Relaxed surfaces of Cu3Ge (Pm-3m)

Miller indices refer to the conventional cell with roughly a = 3.7 Å. A slab's termination, or an adsorbate's site, needn't be the most stable one. Unless it was free, the lattice is the bulk crystal's, which may come from another functional.

A (111) slab (12 Cu and 4 Ge atoms), relaxed in RPBE:
16
Lattice="5.323 0 0 2.6615 4.6099 0 0 0 20.6593" pbc="T T F"
Ge 5.323 3.073 6.908
Cu 1.316 0.76 7.101
Cu 4.007 0.76 7.101
Cu 2.662 3.09 7.101
Ge 2.662 1.537 9.201
Cu 5.323 1.553 9.249
Cu 4.006 3.833 9.249
Cu 6.64 3.833 9.249
Cu 4.006 2.313 11.41
Cu 6.64 2.313 11.41
Cu 5.323 4.594 11.41
Ge 0 0 11.459
Cu 1.345 0.777 13.558
Cu 3.978 0.777 13.558
Cu 2.662 3.056 13.558
Ge 5.323 3.073 13.752

A (111) slab with S added as an adsorbate (12 Cu, 4 Ge and 1 S atoms), relaxed in RPBE with the first 8 atoms held:
17
Lattice="5.323 0 0 2.6615 4.6099 0 0 0 20.6593" pbc="T T F"
Ge 5.323 3.073 5.658
Cu 1.316 0.76 5.851
Cu 4.007 0.76 5.851
Cu 2.662 3.09 5.851
Ge 2.662 1.537 7.951
Cu 5.323 1.553 7.999
Cu 4.006 3.833 7.999
Cu 6.64 3.833 7.999
Ge 0 0 10.111
Cu 2.662 0.003 10.178
Cu 1.333 2.303 10.178
Cu 3.99 2.303 10.178
Cu 1.372 0.792 12.34
Cu 3.951 0.792 12.34
Cu 2.662 3.025 12.34
Ge 5.323 3.073 12.314
S 0 0 13.955

A (111) slab with S added as an adsorbate (12 Cu, 4 Ge and 1 S atoms), relaxed in RPBE with the first 8 atoms held:
17
Lattice="5.323 0 0 2.6615 4.6099 0 0 0 20.6593" pbc="T T F"
Ge 5.323 3.073 5.658
Cu 1.316 0.76 5.851
Cu 4.007 0.76 5.851
Cu 2.662 3.09 5.851
Ge 2.662 1.537 7.951
Cu 5.323 1.553 7.999
Cu 4.006 3.833 7.999
Cu 6.64 3.833 7.999
Cu 2.641 0.02 10.11
Cu 3.965 2.313 10.11
Cu 6.584 2.345 10.196
Ge 2.7 4.588 10.155
Cu 3.953 0.791 12.131
Cu 1.308 0.793 12.329
Cu 2.629 3.08 12.329
Ge 5.118 3.192 12.425
S 6.581 2.347 14.015

A (111) slab with S added as an adsorbate (12 Cu, 4 Ge and 1 S atoms), relaxed in RPBE with the first 8 atoms held:
17
Lattice="5.323 0 0 2.6615 4.6099 0 0 0 20.6593" pbc="T T F"
Ge 5.323 3.073 5.658
Cu 1.316 0.76 5.851
Cu 4.007 0.76 5.851
Cu 2.662 3.09 5.851
Ge 2.662 1.537 7.951
Cu 5.323 1.553 7.999
Cu 4.006 3.833 7.999
Cu 6.64 3.833 7.999
Ge 2.662 4.598 10.066
Cu 2.662 0.036 10.157
Cu 4.042 2.29 10.183
Cu 6.604 2.29 10.183
Cu 2.662 3.008 12.15
Cu 1.36 0.68 12.315
Cu 3.963 0.68 12.315
Ge 5.323 3.123 12.487
S 5.323 1.378 14.024
